Relaxed point defects in Li3TaO4 (C2/c)

Each is one defect in a periodic cell, named by the atoms that it adds and removes. Nearby atoms may have rearranged, and its site needn't be the most stable one. Unless it was free, the lattice is the bulk crystal's, which may come from another functional.

Ta in place of one Li atom (Li47O64Ta17, charge +3, atomic moments summing to 0.8 μB), loosely relaxed in r2SCAN:
128
Lattice="-4.2656 0 -8.2578 8.4813 -8.4954 -0.0086 -8.4813 -8.4954 0.0086" pbc="T T T"
Li -2.073 -13.729 -7.357
O -4.267 -13.849 -7.349
O -4.227 -9.669 -7.275
Li 2.054 -9.61 -7.338
Li -6.344 -9.512 -7.306
O -8.518 -9.398 -7.317
O 0.014 -9.436 -7.329
Ta -8.345 -7.304 -7.275
O -8.53 -5.427 -7.27
O 0.022 -5.411 -7.29
Li -2.07 -5.24 -7.307
O -4.223 -5.112 -7.307
O -4.255 -1.082 -7.293
Ta -4.344 -16.023 -7.232
Li -6.434 -13.724 -7.15
Li -8.693 -11.882 -7.219
Li -0.215 -11.88 -7.229
O -2.259 -11.724 -7.188
Ta -4.13 -11.524 -7.183
Li -4.434 -7.624 -7.222
O -6.492 -7.414 -7.176
O 2.08 -7.445 -7.173
Ta 0.095 -7.297 -7.24
Ta -4.112 -3.066 -7.207
O -2.229 -3.147 -7.154
O -6.225 -11.716 -7.129
Li -10.531 -9.606 -7.068
Li -2.112 -9.551 -7.14
O -10.658 -7.462 -7.11
O -1.949 -7.433 -7.133
Li -6.383 -5.272 -7.137
O -6.251 -3.166 -7.121
O -4.366 -11.706 -5.257
Li -0.037 -9.559 -5.256
O -8.673 -7.442 -5.27
O -0.088 -7.45 -5.265
O 4.316 -7.43 -5.282
Li -4.227 -5.301 -5.254
O -4.38 -3.145 -5.25
Li -1.957 -11.845 -5.161
O 0.076 -11.675 -5.217
Ta -6.532 -11.545 -5.15
Ta 1.958 -11.532 -5.166
Li -8.496 -9.572 -5.233
Li -6.14 -7.635 -5.164
O -4.13 -7.427 -5.24
Li -1.944 -3.404 -5.159
O 0.078 -3.176 -5.226
Ta -2.145 -15.765 -5.051
O -2.164 -13.897 -5.084
Li -4.246 -13.724 -5.135
Li -0.048 -13.702 -5.126
O -6.379 -9.662 -5.134
O 2.083 -9.651 -5.091
Li -4.29 -9.488 -5.05
O -2.131 -9.424 -5.058
Li 2.028 -7.666 -5.052
Ta -2.255 -7.295 -5.143
O -2.124 -5.415 -5.117
Li -0.058 -5.254 -5.082
O -6.374 -5.171 -5.08
O 2.091 -5.178 -5.062
O -2.174 -0.905 -5.033
Li 4.152 -9.568 -4.947
O -2.133 -16.035 -3.154
O -6.355 -11.797 -3.198
O 2.108 -11.828 -3.198
Li -4.207 -11.716 -3.169
Li -8.345 -7.553 -3.177
O -2.101 -7.551 -3.19
O -6.348 -7.335 -3.168
Li -4.186 -3.26 -3.166
O -4.349 -13.808 -3.054
O 0.094 -13.836 -3.061
Li -2.375 -13.552 -3.099
O -2.109 -11.573 -3.138
Li 0 -11.625 -3.101
Ta -1.982 -9.694 -3.086
O -8.591 -9.553 -3.062
Li -6.491 -9.399 -3.124
Li 1.918 -9.387 -3.065
Li 0.038 -7.49 -3.147
O 2.119 -7.327 -3.123
Ta -6.184 -5.444 -3.127
Ta 2.25 -5.44 -3.096
O -4.321 -5.319 -3.057
Li -2.274 -5.135 -3.092
O -2.107 -3.111 -3.149
Ta -1.994 -1.248 -3.083
O -0.103 -9.559 -3.015
O -4.12 -9.543 -2.997
O 4.367 -9.543 -2.994
Li -4.221 -7.449 -3.016
Li 4.185 -7.448 -2.958
O 0.117 -5.287 -2.986
Li 0 -3.217 -3.035
Ta -0.169 -13.799 -1.161
O 1.956 -13.811 -1.177
Li 6.266 -7.419 -1.212
O -2.042 -13.812 -1.12
Li 2.137 -11.705 -1.122
O -6.268 -9.562 -1.104
O 2.215 -9.559 -1.068
O 6.232 -9.561 -1.136
O -2.268 -9.538 -1.117
Li -6.347 -7.502 -1.088
Li -2.098 -7.431 -1.136
O -2.014 -5.296 -1.059
O 1.994 -5.275 -1.127
Li 2.126 -3.205 -1.114
Li 0.233 -1.138 -1.147
O -4.261 -11.583 -0.969
O 4.215 -11.594 -0.987
Ta -4.392 -9.71 -1.038
Ta 4.093 -9.714 -1.028
Li 0.195 -9.323 -1.031
Li 2.063 -7.478 -0.955
Ta -0.134 -5.425 -1.032
Li -4.041 -5.11 -1.035
Li 4.383 -5.119 -1.038
O -0.012 -15.829 -0.935
O -0.034 -11.85 -0.927
Li -2.224 -11.709 -0.935
O 4.256 -7.56 -0.935
O -4.282 -7.544 -0.94
O -0.012 -7.304 -0.943
Li -2.18 -3.251 -0.927
O -0.007 -3.256 -0.922

One interstitial Li atom (Li97O128Ta32, charge +1), relaxed in r2SCAN:
257
Lattice="-4.2656 8.4954 -8.2578 -4.2656 -8.4954 -8.2578 -16.9626 0 0.0171" pbc="T T T"
O -21.227 -0.943 -15.562
O -12.755 -0.936 -15.582
Li -8.719 0.848 -15.491
Li -17.175 0.854 -15.471
Li -23.366 -1.06 -15.391
Li -14.883 -1.053 -15.383
O -23.233 1.045 -15.373
O -19.211 1.048 -15.401
O -14.76 1.049 -15.377
O -10.745 1.062 -15.429
Li -21.25 -1.061 -13.481
Li -12.769 -1.053 -13.506
O -21.382 1.045 -13.498
O -12.893 1.05 -13.512
O -8.442 1.048 -13.488
O -16.908 1.062 -13.461
Ta -19.264 -3.047 -13.401
Ta -10.793 -3.048 -13.416
O -10.663 -1.165 -13.362
Li -18.933 0.848 -13.398
Li -10.478 0.854 -13.418
Ta -23.524 1.178 -13.414
Ta -15.028 1.203 -13.41
O -14.897 3.085 -13.356
O -19.134 -1.166 -13.343
Li -17.054 -1.013 -13.32
Li -8.591 -1.017 -13.331
O -23.388 -0.943 -13.31
O -14.898 -0.936 -13.307
O -23.407 3.062 -13.343
Li -12.818 3.239 -13.323
O -6.398 0.93 -11.459
O -19.099 -3.318 -11.434
Li -16.937 -3.25 -11.433
O -10.626 -3.318 -11.45
Li -8.47 -3.242 -11.444
O -14.863 -3.084 -11.39
O -6.388 -3.089 -11.408
Ta -6.264 -1.207 -11.361
O -14.868 0.929 -11.441
Li -21.194 1.006 -11.441
Li -12.704 1.005 -11.435
O -19.104 1.165 -11.395
O -10.626 1.154 -11.407
O -19.113 5.19 -11.438
O -10.621 5.178 -11.443
Li -8.499 5.248 -11.383
O -17.086 -5.317 -11.284
O -8.611 -5.312 -11.297
Li -15.044 -5.121 -11.347
Li -6.581 -5.103 -11.347
Li -21.231 -3.198 -11.254
Li -12.747 -3.202 -11.263
Ta -14.728 -1.199 -11.347
O -21.344 -1.063 -11.292
O -12.852 -1.064 -11.287
O -8.391 -1.058 -11.254
Li -19.298 -0.874 -11.335
Li -10.815 -0.878 -11.35
Li -8.519 1.038 -11.264
Li -16.986 1.052 -11.256
Ta -18.976 3.047 -11.349
Ta -10.497 3.034 -11.349
O -17.096 3.189 -11.291
O -8.617 3.177 -11.295
Li -6.588 3.296 -11.326
Li -15.05 3.378 -11.344
Li -21.241 5.287 -11.253
O -21.104 -5.303 -11.232
O -12.627 -5.306 -11.25
O -16.877 -1.057 -11.232
O -21.113 3.202 -11.249
O -12.626 3.193 -11.248
Li -12.752 5.293 -11.248
O -19.238 -5.294 -9.366
O -10.76 -5.303 -9.384
Li -19.106 -3.211 -9.358
Li -10.635 -3.202 -9.384
O -15.014 -1.051 -9.374
O -6.518 -1.054 -9.393
Li -6.408 1.049 -9.383
Li -14.874 1.052 -9.373
O -19.246 3.192 -9.383
O -10.76 3.19 -9.383
Li -19.118 5.297 -9.36
Li -10.64 5.293 -9.369
Ta -12.89 -5.461 -9.284
Ta -21.375 -5.449 -9.265
O -14.77 -5.32 -9.337
O -6.292 -5.306 -9.341
Li -16.797 -5.209 -9.306
Li -8.336 -5.118 -9.288
Ta -17.133 -1.205 -9.277
Ta -8.659 -1.205 -9.284
O -10.538 -1.067 -9.339
O -19.024 -1.046 -9.328
Li -21.134 -0.856 -9.314
Li -12.564 -0.865 -9.284
Ta -21.383 3.049 -9.279
Ta -12.896 3.043 -9.278
O -14.776 3.184 -9.335
O -6.301 3.18 -9.348
Li -16.805 3.392 -9.285
Li -8.343 3.374 -9.286
Ta -17.124 7.289 -9.27
Ta -8.658 7.296 -9.284
Li -19.157 -7.489 -9.173
Li -10.684 -7.491 -9.197
O -21.247 -7.331 -9.22
O -12.761 -7.342 -9.225
O -21.238 -3.306 -9.177
O -12.766 -3.318 -9.189
Li -14.89 -3.249 -9.249
Li -6.46 -3.243 -9.211
O -16.996 -3.088 -9.215
O -8.525 -3.087 -9.23
O -17.001 0.925 -9.171
O -8.526 0.929 -9.191
Li -10.687 1.003 -9.195
Li -19.155 1.054 -9.246
O -21.25 1.166 -9.226
O -12.766 1.16 -9.226
O -21.251 5.178 -9.18
O -12.762 5.178 -9.182
Li -6.451 5.246 -9.197
Li -14.917 5.254 -9.188
O -16.999 5.407 -9.223
O -8.524 5.411 -9.241
Li -19.372 -0.767 -7.41
O -16.943 -5.434 -7.271
O -8.49 -5.41 -7.277
Li -10.569 -5.257 -7.309
Li -19.016 -5.224 -7.294
O -12.731 -5.179 -7.315
O -4.252 -5.161 -7.323
Li -16.748 -3.565 -7.341
O -12.733 -1.164 -7.277
O -4.291 -1.14 -7.303
Li -14.793 -0.99 -7.311
Li -6.349 -0.995 -7.309
O -16.998 -0.929 -7.29
O -8.49 -0.934 -7.32
O -16.965 3.097 -7.272
O -8.495 3.089 -7.28
Li -19.056 3.247 -7.309
Li -10.571 3.242 -7.306
O -12.73 3.313 -7.314
O -4.259 3.31 -7.329
O -12.724 7.33 -7.269
O -4.253 7.329 -7.288
Li -14.796 7.479 -7.3
Li -6.332 7.483 -7.311
Ta -16.826 -7.318 -7.2
Ta -8.359 -7.292 -7.222
Li -8.687 -3.378 -7.22
O -10.722 -3.185 -7.165
Ta -12.596 -3.046 -7.234
Ta -4.153 -3.03 -7.242
Li -12.904 0.876 -7.219
Li -4.508 0.935 -7.218
O -14.962 1.062 -7.154
O -6.487 1.069 -7.168
Ta -16.837 1.224 -7.217
Ta -8.367 1.206 -7.228
Li -17.161 5.125 -7.206
Li -8.684 5.119 -7.222
O -19.204 5.306 -7.16
O -10.714 5.309 -7.164
Ta -12.594 5.447 -7.215
Ta -4.123 5.448 -7.23
Li -14.8 -5.359 -7.093
Li -6.389 -5.295 -7.138
O -19.225 -3.151 -7.105
O -14.747 -3.199 -7.12
O -6.25 -3.19 -7.118
Li -10.616 -1.049 -7.125
O -18.977 1.094 -7.119
O -10.496 1.051 -7.119
Li -14.849 3.21 -7.123
Li -6.39 3.203 -7.137
O -14.73 5.3 -7.111
O -6.259 5.298 -7.127
Li -18.042 -2.066 -6.18
Li -4.322 -5.359 -5.281
O -16.86 -3.15 -5.254
O -12.872 -3.19 -5.257
O -4.374 -3.199 -5.255
O -8.625 1.051 -5.255
O -4.391 5.3 -5.262
Li -12.732 -5.295 -5.236
Li -10.435 -3.378 -5.154
O -8.399 -3.185 -5.209
Li -8.505 -1.048 -5.249
Li -14.615 0.933 -5.155
Li -6.219 0.876 -5.155
O -17.107 1.093 -5.238
O -12.635 1.069 -5.206
O -4.16 1.061 -5.22
Li -12.732 3.203 -5.236
Li -4.273 3.21 -5.25
Li -10.438 5.118 -5.152
O -16.88 5.307 -5.196
O -12.862 5.298 -5.246
O -8.407 5.309 -5.209
Li -17.068 -5.222 -5.062
O -14.87 -5.161 -5.051
O -6.389 -5.179 -5.059
Ta -14.969 -3.03 -5.132
Ta -6.525 -3.046 -5.14
O -6.388 -1.164 -5.097
O -14.831 -1.14 -5.072
Li -12.772 -0.995 -5.066
Li -4.33 -0.99 -5.062
O -19.085 -0.929 -5.067
O -10.631 -0.934 -5.054
Ta -19.247 1.223 -5.14
Ta -10.755 1.206 -5.147
O -19.119 3.096 -5.084
O -10.627 3.089 -5.094
Li -8.551 3.242 -5.068
O -6.391 3.313 -5.061
Li -18.923 5.124 -5.15
Li -19.336 -3.563 -5.016
Li -17.028 3.247 -5.047
O -14.863 3.311 -5.044
Li -16.714 -0.768 -4.948
Li -12.662 -3.243 -3.163
O -2.126 -3.089 -3.159
O -10.595 0.929 -3.184
O -2.119 0.925 -3.203
Li -8.435 1.003 -3.18
O -10.596 -3.088 -3.144
Ta -10.462 -1.205 -3.09
Ta -1.988 -1.206 -3.097
Li -6.559 -0.865 -3.09
Li -16.93 1.054 -3.112
O -14.835 1.165 -3.132
O -6.356 1.159 -3.148
Ta -14.702 3.048 -3.078
Ta -6.225 3.043 -3.096
O -12.603 -1.054 -2.981
O -8.583 -1.066 -3.035
O -4.107 -1.051 -3
O -17.06 -1.047 -3.028
Li -14.953 -0.856 -3.042
Li -12.714 1.048 -2.992
Li -4.247 1.052 -3.001
O -14.74 -1.063 -1.064
O -10.73 -1.057 -1.119
O -6.269 -1.065 -1.088
O -2.243 -1.058 -1.141
Li -10.602 1.037 -1.11
Li -2.135 1.051 -1.118
Li -16.788 -0.875 -1.02
Li -8.307 -0.878 -1.024
O -12.724 0.931 -0.914
O -4.252 0.928 -0.933

One Li vacancy (Li95O128Ta32, charge -1), loosely relaxed in r2SCAN:
255
Lattice="-4.2656 8.4954 -8.2578 -4.2656 -8.4954 -8.2578 -16.9626 0 0.0171" pbc="T T T"
O -21.239 -0.93 -15.573
O -12.757 -0.93 -15.584
Li -17.187 0.866 -15.478
Li -8.704 0.872 -15.493
Li -14.885 -1.05 -15.385
Li -23.362 -1.047 -15.381
O -23.235 1.055 -15.377
O -19.224 1.063 -15.424
O -14.761 1.053 -15.387
O -10.745 1.065 -15.436
Li -21.254 -1.049 -13.497
Li -12.769 -1.044 -13.508
O -21.369 1.057 -13.512
O -16.912 1.064 -13.473
O -12.901 1.054 -13.526
O -8.424 1.061 -13.494
Ta -19.264 -3.043 -13.411
Ta -10.79 -3.047 -13.419
O -19.138 -1.159 -13.355
O -10.656 -1.166 -13.375
Li -18.945 0.869 -13.416
Li -10.454 0.875 -13.443
Ta -23.511 1.198 -13.403
Ta -15.031 1.204 -13.415
O -23.377 3.084 -13.352
O -14.899 3.086 -13.363
Li -17.052 -1.012 -13.327
Li -8.573 -1.005 -13.328
O -23.373 -0.928 -13.315
O -14.894 -0.93 -13.311
Li -21.299 3.243 -13.321
Li -12.811 3.244 -13.326
O -10.623 -3.329 -11.463
O -14.879 0.934 -11.452
O -6.371 0.932 -11.462
O -10.622 1.164 -11.505
Li -6.576 -5.113 -11.361
O -19.106 -3.318 -11.443
Li -16.94 -3.237 -11.442
Li -8.459 -3.237 -11.437
O -14.858 -3.077 -11.398
O -6.374 -3.09 -11.428
Ta -6.247 -1.206 -11.35
Li -21.184 1.003 -11.438
Li -12.689 1.018 -11.431
O -19.103 1.165 -11.404
Ta -18.969 3.048 -11.35
Li -6.59 3.37 -11.358
O -19.103 5.182 -11.449
O -17.09 -5.307 -11.287
O -12.624 -5.306 -11.252
O -8.611 -5.316 -11.305
Li -15.053 -5.107 -11.343
Li -21.23 -3.199 -11.259
Ta -14.722 -1.193 -11.34
O -21.325 -1.063 -11.3
O -16.874 -1.053 -11.251
O -8.378 -1.052 -11.27
O -12.845 -1.05 -11.294
Li -19.298 -0.869 -11.346
Li -10.81 -0.813 -11.344
Li -16.993 1.047 -11.262
Ta -10.501 3.015 -11.339
O -17.091 3.187 -11.295
O -12.633 3.181 -11.264
O -8.616 3.178 -11.296
Li -15.04 3.383 -11.342
Li -21.23 5.296 -11.259
Li -12.751 5.287 -11.254
O -21.106 -5.302 -11.247
Li -12.74 -3.191 -11.25
Li -8.529 1.046 -11.243
O -21.105 3.196 -11.248
O -19.24 -5.304 -9.38
O -10.759 -5.307 -9.391
O -6.294 -5.312 -9.354
Li -19.123 -3.2 -9.369
Li -10.613 -3.209 -9.388
O -10.537 -1.178 -9.371
O -15.022 -1.053 -9.383
O -6.485 -1.075 -9.399
Li -6.398 1.03 -9.37
Li -14.889 1.076 -9.38
O -19.242 3.196 -9.383
O -6.295 3.19 -9.353
O -10.791 3.281 -9.409
Li -19.118 5.297 -9.373
Li -10.653 5.304 -9.4
Ta -12.896 -5.456 -9.284
Ta -21.377 -5.448 -9.277
O -14.778 -5.315 -9.339
Li -16.812 -5.117 -9.283
Li -8.326 -5.098 -9.296
Ta -17.141 -1.204 -9.283
Ta -8.686 -1.186 -9.304
O -19.025 -1.06 -9.338
Li -21.068 -0.874 -9.284
Li -12.434 -0.732 -9.288
Ta -21.381 3.044 -9.28
Ta -12.879 3.016 -9.287
O -14.77 3.22 -9.341
Li -16.793 3.385 -9.286
Li -8.348 3.371 -9.302
Ta -17.135 7.29 -9.282
Ta -8.657 7.292 -9.289
Li -19.163 -7.489 -9.192
Li -10.687 -7.492 -9.204
O -21.244 -7.334 -9.225
O -12.763 -7.342 -9.228
O -21.24 -3.319 -9.182
O -12.767 -3.333 -9.191
Li -14.923 -3.238 -9.197
Li -6.45 -3.227 -9.203
O -17.011 -3.087 -9.226
O -8.491 -3.08 -9.245
O -17.007 0.935 -9.184
O -8.43 0.902 -9.21
Li -19.169 1.006 -9.189
O -21.249 1.162 -9.222
O -12.881 1.164 -9.244
O -21.243 5.179 -9.184
Li -14.912 5.249 -9.198
O -12.781 5.213 -9.183
Li -6.448 5.25 -9.203
O -17.01 5.408 -9.227
O -8.52 5.412 -9.237
Li -10.581 3.198 -7.373
O -16.97 -5.407 -7.274
O -8.491 -5.406 -7.287
Li -19.055 -5.254 -7.301
Li -10.571 -5.252 -7.314
O -12.732 -5.182 -7.32
O -4.25 -5.182 -7.331
O -12.717 -1.152 -7.288
O -4.249 -1.158 -7.286
Li -14.792 -0.988 -7.326
Li -6.35 -1.004 -7.32
O -16.979 -0.928 -7.316
O -8.52 -0.938 -7.333
Ta -8.402 1.196 -7.267
O -16.974 3.088 -7.273
O -8.509 3.084 -7.304
Li -19.05 3.242 -7.308
O -12.725 3.313 -7.322
O -4.249 3.315 -7.333
O -12.73 7.337 -7.267
O -4.249 7.333 -7.291
Li -14.809 7.487 -7.309
Li -6.331 7.488 -7.319
Ta -16.839 -7.29 -7.221
Ta -8.36 -7.288 -7.233
Li -17.168 -3.375 -7.217
Li -8.68 -3.356 -7.239
O -19.203 -3.185 -7.16
O -10.719 -3.194 -7.17
Ta -12.593 -3.034 -7.24
Ta -4.124 -3.04 -7.228
Li -10.625 -1 -7.171
Li -12.867 0.892 -7.233
Li -4.473 0.868 -7.226
O -14.962 1.068 -7.153
O -6.505 1.062 -7.161
Ta -16.838 1.205 -7.217
Li -17.158 5.118 -7.216
Li -8.7 5.102 -7.229
O -19.2 5.31 -7.161
O -10.719 5.318 -7.166
Ta -12.598 5.45 -7.237
Ta -4.119 5.45 -7.233
Li -14.854 -5.294 -7.132
Li -6.377 -5.288 -7.131
O -14.733 -3.188 -7.128
O -6.246 -3.196 -7.131
Li -19.104 -1.047 -7.128
O -18.98 1.056 -7.116
O -10.49 1.056 -7.075
Li -14.849 3.203 -7.144
Li -6.396 3.178 -7.138
O -14.739 5.303 -7.118
O -6.251 5.297 -7.132
Li -12.741 -5.289 -5.254
O -12.87 -3.19 -5.267
O -4.38 -3.19 -5.263
Li -8.508 -1.038 -5.266
O -8.622 1.058 -5.254
Li -12.736 3.2 -5.252
Li -4.27 3.199 -5.259
O -12.873 5.3 -5.254
O -4.386 5.299 -5.267
Li -4.274 -5.296 -5.245
Li -18.926 -3.382 -5.153
Li -10.437 -3.37 -5.165
O -16.881 -3.182 -5.212
O -8.41 -3.181 -5.222
Ta -6.53 -3.051 -5.152
Ta -15 -3.037 -5.16
Li -16.985 -1.046 -5.246
Li -14.658 0.875 -5.159
Li -6.237 0.868 -5.178
O -17.115 1.055 -5.249
O -12.634 1.069 -5.196
O -4.168 1.064 -5.222
Ta -19.251 1.204 -5.151
Li -18.917 5.123 -5.153
Li -10.441 5.117 -5.159
O -16.881 5.308 -5.21
O -8.403 5.31 -5.219
O -14.869 -5.176 -5.059
O -6.389 -5.161 -5.064
O -14.869 -1.156 -5.101
O -6.393 -1.161 -5.114
Li -12.778 -0.995 -5.072
Li -4.325 -1.005 -5.076
O -19.113 -0.931 -5.053
Ta -10.747 1.216 -5.141
O -19.116 3.087 -5.097
O -10.63 3.099 -5.079
Li -17.031 3.243 -5.064
Li -8.551 3.229 -5.082
O -14.869 3.314 -5.054
O -6.39 3.309 -5.07
O -10.634 -0.933 -5.049
O -6.359 -3.298 -3.203
Li -4.21 -3.251 -3.189
Li -12.671 -3.239 -3.187
O -10.6 -3.086 -3.153
O -2.116 -3.087 -3.158
O -10.589 0.925 -3.168
O -2.119 0.932 -3.202
Li -16.918 1.008 -3.178
Li -8.434 0.999 -3.191
O -6.356 1.154 -3.154
Ta -10.46 -1.203 -3.095
Ta -1.986 -1.205 -3.105
Li -15.026 -0.868 -3.09
Li -6.553 -0.881 -3.104
O -14.837 1.161 -3.145
Ta -14.704 3.044 -3.092
Ta -6.226 3.039 -3.104
O -17.067 -1.062 -3.033
O -12.604 -1.056 -2.99
O -8.582 -1.067 -3.036
O -4.118 -1.051 -3.001
Li -12.717 1.047 -3.003
Li -4.247 1.047 -3.012
O -14.752 -1.062 -1.08
O -10.741 -1.057 -1.121
O -6.27 -1.062 -1.089
O -2.253 -1.052 -1.136
Li -10.609 1.041 -1.117
Li -2.132 1.05 -1.128
Li -16.785 -0.869 -1.025
Li -8.309 -0.884 -1.026
O -12.739 0.932 -0.928
O -4.258 0.933 -0.94
